Relaxed structures from a DFT study of the reaction AsH3(g) → AsH2* + H* (dissociative adsorption) at the two atoms of one dimer (bare Ge and bare Ge) on otherwise Cl-covered Ge(001)-2×1

They can include metastable forms and reference structures, such as a clean host or a free molecule. Learned potentials proposed many of the starting structures, and made any amorphous part.

A slab (Cl14Ge112H32), relaxed in r2SCAN+rVV10 with the first 64 atoms held:
158
Lattice="16.001 0 0 0 16.001 0 0 0 25" pbc="T T F"
H 2 0.829 6
H 6 0.829 6
H 10.001 0.829 6
H 14.001 0.829 6
H 2 3.171 6
H 6 3.171 6
H 10.001 3.171 6
H 14.001 3.171 6
H 2 4.829 6
H 6 4.829 6
H 10.001 4.829 6
H 14.001 4.829 6
H 2 7.171 6
H 6 7.171 6
H 10.001 7.171 6
H 14.001 7.171 6
H 2 8.83 6
H 6 8.83 6
H 10.001 8.83 6
H 14.001 8.83 6
H 2 11.172 6
H 6 11.172 6
H 10.001 11.172 6
H 14.001 11.172 6
H 2 12.83 6
H 6 12.83 6
H 10.001 12.83 6
H 14.001 12.83 6
H 2 15.172 6
H 6 15.172 6
H 10.001 15.172 6
H 14.001 15.172 6
Ge 2 2 7
Ge 6 2 7
Ge 10.001 2 7
Ge 14.001 2 7
Ge 2 6 7
Ge 6 6 7
Ge 10.001 6 7
Ge 14.001 6 7
Ge 2 10.001 7
Ge 6 10.001 7
Ge 10.001 10.001 7
Ge 14.001 10.001 7
Ge 2 14.001 7
Ge 6 14.001 7
Ge 10.001 14.001 7
Ge 14.001 14.001 7
Ge 0 2 8.414
Ge 4 2 8.414
Ge 8.001 2 8.414
Ge 12.001 2 8.414
Ge 0 6 8.414
Ge 4 6 8.414
Ge 8.001 6 8.414
Ge 12.001 6 8.414
Ge 0 10.001 8.414
Ge 4 10.001 8.414
Ge 8.001 10.001 8.414
Ge 12.001 10.001 8.414
Ge 0 14.001 8.414
Ge 4 14.001 8.414
Ge 8.001 14.001 8.414
Ge 12.001 14.001 8.414
Ge 4.026 0 9.821
Ge 7.971 0 9.823
Ge 12.024 0 9.824
Ge 15.971 0 9.824
Ge 4.036 4.002 9.826
Ge 7.974 4.002 9.825
Ge 12.028 4 9.823
Ge 15.975 4.001 9.823
Ge 4.03 8 9.82
Ge 7.962 8.001 9.82
Ge 12.024 8 9.817
Ge 15.977 8.001 9.82
Ge 4.036 11.999 9.826
Ge 7.974 12 9.826
Ge 12.029 12.001 9.823
Ge 15.975 12 9.823
Ge 9.996 8 11.147
Ge 1.999 0 11.159
Ge 9.997 0 11.164
Ge 2.003 4 11.157
Ge 10.004 3.996 11.163
Ge 2.002 8.001 11.156
Ge 2.004 12.002 11.157
Ge 10.005 12.005 11.163
Ge 5.996 0 11.307
Ge 13.996 0 11.31
Ge 6.007 4.012 11.322
Ge 13.999 3.999 11.309
Ge 5.993 8.001 11.315
Ge 13.999 8.001 11.296
Ge 6.008 11.989 11.323
Ge 14 12.003 11.309
Ge 1.999 2 12.534
Ge 9.995 1.999 12.542
Ge 2.002 6 12.531
Ge 9.961 6.01 12.532
Ge 2.002 10.001 12.53
Ge 9.961 9.99 12.532
Ge 2 14.001 12.534
Ge 9.995 14.002 12.542
Ge 5.999 2 12.762
Ge 13.997 2.001 12.768
Ge 6.03 6.012 12.787
Ge 14.002 6.009 12.755
Ge 6.03 9.988 12.788
Ge 14.003 9.992 12.755
Ge 6 14.002 12.762
Ge 13.997 14.001 12.769
Ge 0.088 1.999 14.076
Ge 3.91 2.001 14.076
Ge 8.08 2.008 14.085
Ge 11.908 2.005 14.085
Ge 0.09 6 14.073
Ge 3.917 6.002 14.069
Ge 11.914 5.997 14.078
Ge 8.106 6.145 14.137
Ge 8.107 9.856 14.137
Ge 0.09 10.001 14.073
Ge 3.917 9.999 14.069
Ge 11.915 10.007 14.078
Ge 0.089 14.002 14.076
Ge 3.91 14.001 14.076
Ge 8.081 13.993 14.085
Ge 11.908 13.999 14.085
Ge 10.886 8.003 15
Ge 0.74 0 15.333
Ge 3.26 0.001 15.332
Ge 8.73 0 15.339
Ge 11.254 0.002 15.339
Ge 0.74 3.999 15.329
Ge 3.261 4.005 15.327
Ge 11.206 4.005 15.319
Ge 8.686 4.054 15.293
Ge 0.737 8 15.327
Ge 3.261 8.001 15.325
Ge 8.686 11.946 15.293
Ge 0.74 12.001 15.329
Ge 3.262 11.997 15.327
Ge 11.207 12 15.319
Ge 8.496 8.001 15.818
Cl 7.995 4.049 17.338
Cl 15.998 4.001 17.349
Cl 11.963 4.074 17.338
Cl 4.026 8.002 17.34
Cl 15.963 8.001 17.339
Cl 7.996 11.947 17.339
Cl 11.965 11.93 17.337
Cl -0.002 11.999 17.349
Cl -0.001 -0.001 17.352
Cl 3.998 0.001 17.352
Cl 8.001 -0.001 17.363
Cl 11.992 0.002 17.36
Cl 3.993 4.004 17.351
Cl 3.994 12 17.35

A slab (Cl14Ge112H32), relaxed in r2SCAN+rVV10 with the first 64 atoms held:
158
Lattice="16.001 0 0 0 16.001 0 0 0 25" pbc="T T F"
H 2 0.829 6
H 6 0.829 6
H 10.001 0.829 6
H 14.001 0.829 6
H 2 3.171 6
H 6 3.171 6
H 10.001 3.171 6
H 14.001 3.171 6
H 2 4.829 6
H 6 4.829 6
H 10.001 4.829 6
H 14.001 4.829 6
H 2 7.171 6
H 6 7.171 6
H 10.001 7.171 6
H 14.001 7.171 6
H 2 8.83 6
H 6 8.83 6
H 10.001 8.83 6
H 14.001 8.83 6
H 2 11.172 6
H 6 11.172 6
H 10.001 11.172 6
H 14.001 11.172 6
H 2 12.83 6
H 6 12.83 6
H 10.001 12.83 6
H 14.001 12.83 6
H 2 15.172 6
H 6 15.172 6
H 10.001 15.172 6
H 14.001 15.172 6
Ge 2 2 7
Ge 6 2 7
Ge 10.001 2 7
Ge 14.001 2 7
Ge 2 6 7
Ge 6 6 7
Ge 10.001 6 7
Ge 14.001 6 7
Ge 2 10.001 7
Ge 6 10.001 7
Ge 10.001 10.001 7
Ge 14.001 10.001 7
Ge 2 14.001 7
Ge 6 14.001 7
Ge 10.001 14.001 7
Ge 14.001 14.001 7
Ge 0 2 8.414
Ge 4 2 8.414
Ge 8.001 2 8.414
Ge 12.001 2 8.414
Ge 0 6 8.414
Ge 4 6 8.414
Ge 8.001 6 8.414
Ge 12.001 6 8.414
Ge 0 10.001 8.414
Ge 4 10.001 8.414
Ge 8.001 10.001 8.414
Ge 12.001 10.001 8.414
Ge 0 14.001 8.414
Ge 4 14.001 8.414
Ge 8.001 14.001 8.414
Ge 12.001 14.001 8.414
Ge 4.03 0 9.824
Ge 7.977 0 9.825
Ge 12.03 0 9.823
Ge 15.975 0 9.821
Ge 4.026 4.001 9.823
Ge 7.972 4 9.823
Ge 12.027 4.002 9.825
Ge 15.965 4.003 9.827
Ge 4.025 8 9.82
Ge 7.977 8.001 9.817
Ge 12.039 8 9.82
Ge 15.971 8.001 9.821
Ge 4.026 12 9.823
Ge 7.973 12.001 9.823
Ge 12.027 11.999 9.826
Ge 15.966 11.999 9.827
Ge 10.006 8.001 11.147
Ge 2.001 0 11.159
Ge 10.004 0 11.164
Ge 1.997 4 11.157
Ge 9.996 3.997 11.164
Ge 1.999 8.001 11.155
Ge 1.997 12.002 11.157
Ge 9.997 12.004 11.164
Ge 6.005 0 11.311
Ge 14.005 0 11.307
Ge 6.002 3.998 11.309
Ge 13.993 4.012 11.323
Ge 6.002 8.001 11.297
Ge 14.008 8 11.315
Ge 6.002 12.003 11.309
Ge 13.994 11.989 11.323
Ge 2.001 2 12.534
Ge 10.006 1.999 12.542
Ge 1.999 6.001 12.53
Ge 10.041 6.011 12.533
Ge 1.999 10.001 12.53
Ge 10.041 9.99 12.534
Ge 2.001 14.001 12.535
Ge 10.007 14.002 12.542
Ge 6.004 2.001 12.769
Ge 14.002 1.999 12.762
Ge 5.998 6.009 12.756
Ge 13.971 6.012 12.787
Ge 5.998 9.992 12.756
Ge 13.971 9.988 12.787
Ge 6.004 14.001 12.769
Ge 14.002 14.002 12.762
Ge 0.089 2.001 14.076
Ge 3.912 2 14.077
Ge 8.093 2.003 14.085
Ge 11.92 2.008 14.084
Ge 0.083 6.001 14.067
Ge 3.91 6 14.074
Ge 8.086 5.995 14.08
Ge 11.896 6.144 14.139
Ge 11.896 9.857 14.139
Ge 0.083 9.999 14.068
Ge 3.91 10.002 14.074
Ge 8.087 10.005 14.08
Ge 0.09 14 14.077
Ge 3.912 14.002 14.077
Ge 8.094 13.998 14.084
Ge 11.921 13.994 14.084
Ge 9.115 7.999 15.004
Ge 0.741 0 15.333
Ge 3.261 0 15.333
Ge 8.749 -0.001 15.339
Ge 11.272 0.001 15.338
Ge 0.737 4.005 15.327
Ge 3.258 4 15.329
Ge 8.794 4.001 15.319
Ge 11.315 4.054 15.294
Ge 0.737 8 15.323
Ge 3.26 8.001 15.327
Ge 11.315 11.948 15.294
Ge 0.738 11.995 15.328
Ge 3.261 12.002 15.33
Ge 8.794 11.999 15.319
Ge 11.507 8.001 15.82
Cl 0.002 4.004 17.349
Cl 12.002 4.048 17.341
Cl 8.038 4.067 17.339
Cl 4.026 8.002 17.342
Cl 15.97 8 17.337
Cl 8.039 11.932 17.338
Cl 4.003 11.998 17.35
Cl 12.004 11.956 17.34
Cl 0.004 0.001 17.354
Cl 4.004 0.001 17.352
Cl 12.002 0.001 17.361
Cl 3.998 4.003 17.35
Cl 0.006 11.996 17.352
Cl 8.013 15.999 17.361

A slab (AsCl14Ge112H35), relaxed in r2SCAN+rVV10 with the first 64 atoms held:
162
Lattice="16.001 0 0 0 16.001 0 0 0 25" pbc="T T F"
H 2 0.829 6
H 6 0.829 6
H 10.001 0.829 6
H 14.001 0.829 6
H 2 3.171 6
H 6 3.171 6
H 10.001 3.171 6
H 14.001 3.171 6
H 2 4.829 6
H 6 4.829 6
H 10.001 4.829 6
H 14.001 4.829 6
H 2 7.171 6
H 6 7.171 6
H 10.001 7.171 6
H 14.001 7.171 6
H 2 8.83 6
H 6 8.83 6
H 10.001 8.83 6
H 14.001 8.83 6
H 2 11.172 6
H 6 11.172 6
H 10.001 11.172 6
H 14.001 11.172 6
H 2 12.83 6
H 6 12.83 6
H 10.001 12.83 6
H 14.001 12.83 6
H 2 15.172 6
H 6 15.172 6
H 10.001 15.172 6
H 14.001 15.172 6
Ge 2 2 7
Ge 6 2 7
Ge 10.001 2 7
Ge 14.001 2 7
Ge 2 6 7
Ge 6 6 7
Ge 10.001 6 7
Ge 14.001 6 7
Ge 2 10.001 7
Ge 6 10.001 7
Ge 10.001 10.001 7
Ge 14.001 10.001 7
Ge 2 14.001 7
Ge 6 14.001 7
Ge 10.001 14.001 7
Ge 14.001 14.001 7
Ge 0 2 8.414
Ge 4 2 8.414
Ge 8.001 2 8.414
Ge 12.001 2 8.414
Ge 0 6 8.414
Ge 4 6 8.414
Ge 8.001 6 8.414
Ge 12.001 6 8.414
Ge 0 10.001 8.414
Ge 4 10.001 8.414
Ge 8.001 10.001 8.414
Ge 12.001 10.001 8.414
Ge 0 14.001 8.414
Ge 4 14.001 8.414
Ge 8.001 14.001 8.414
Ge 12.001 14.001 8.414
Ge 4.03 0 9.825
Ge 7.977 0 9.825
Ge 12.027 0 9.825
Ge 15.974 0 9.822
Ge 4.028 4 9.824
Ge 7.98 4.001 9.826
Ge 12.027 3.999 9.824
Ge 15.964 4.002 9.826
Ge 4.024 8 9.819
Ge 7.978 8.001 9.815
Ge 12.034 8 9.819
Ge 15.966 8.001 9.819
Ge 4.028 12 9.823
Ge 7.98 12 9.826
Ge 12.028 12.002 9.823
Ge 15.964 11.999 9.826
Ge 10.003 8 11.147
Ge 2.001 0 11.16
Ge 10.001 0 11.171
Ge 1.996 3.997 11.155
Ge 10.005 4.004 11.171
Ge 1.995 8 11.152
Ge 1.997 12.003 11.155
Ge 10.006 11.998 11.17
Ge 6.005 0 11.312
Ge 14.003 0 11.309
Ge 6.005 4 11.309
Ge 13.991 4.013 11.321
Ge 6.001 8.001 11.292
Ge 14.004 8 11.313
Ge 6.005 12.002 11.309
Ge 13.991 11.988 11.32
Ge 1.999 2 12.537
Ge 10.004 2.002 12.547
Ge 1.989 5.999 12.526
Ge 10.034 6.014 12.535
Ge 1.991 10 12.527
Ge 10.038 9.988 12.531
Ge 1.999 14 12.537
Ge 10.004 13.999 12.548
Ge 6.007 2.001 12.77
Ge 13.997 2.001 12.763
Ge 6.006 6.011 12.755
Ge 13.951 6.011 12.785
Ge 6.006 9.991 12.753
Ge 13.952 9.989 12.784
Ge 6.007 14 12.77
Ge 13.997 13.999 12.762
Ge 8.109 9.981 14.045
Ge 0.086 2.001 14.078
Ge 3.913 1.998 14.077
Ge 8.091 2.006 14.096
Ge 11.918 2.012 14.091
Ge 0.068 5.995 14.061
Ge 3.909 5.997 14.06
Ge 8.106 6.023 14.053
Ge 11.883 6.175 14.143
Ge 11.885 9.827 14.141
Ge 0.069 10.005 14.061
Ge 3.911 10.003 14.062
Ge 0.086 14 14.078
Ge 3.913 14.002 14.077
Ge 8.09 13.998 14.098
Ge 11.918 13.99 14.091
Ge 8.953 8.004 15.246
Ge 0.737 -0.001 15.332
Ge 3.257 0 15.334
Ge 8.752 0.001 15.345
Ge 11.276 0.001 15.342
Ge 0.736 4.005 15.329
Ge 3.259 4.003 15.322
Ge 8.787 4.028 15.296
Ge 11.31 4.07 15.279
Ge 0.714 8 15.307
Ge 3.232 7.999 15.295
Ge 11.311 11.931 15.277
Ge 0.736 11.994 15.329
Ge 3.259 11.997 15.322
Ge 8.789 11.972 15.292
Ge 11.481 8.002 15.852
Cl 4.025 4.031 17.342
Cl 11.974 4.06 17.339
Cl 3.963 7.992 17.348
Cl 15.979 8 17.336
Cl 8.075 11.839 17.349
Cl 11.971 11.939 17.339
Cl 4.028 11.966 17.342
Cl 0.006 -0.001 17.357
Cl 3.993 -0.001 17.358
Cl 8.016 -0.001 17.371
Cl 12.001 0.002 17.369
Cl 0.016 4.006 17.358
Cl 8.069 4.142 17.352
As 7.692 8.031 17.424
Cl 0.015 11.993 17.358
H 6.746 9.165 17.648
H 6.856 6.833 17.735
H 8.579 8.118 18.626
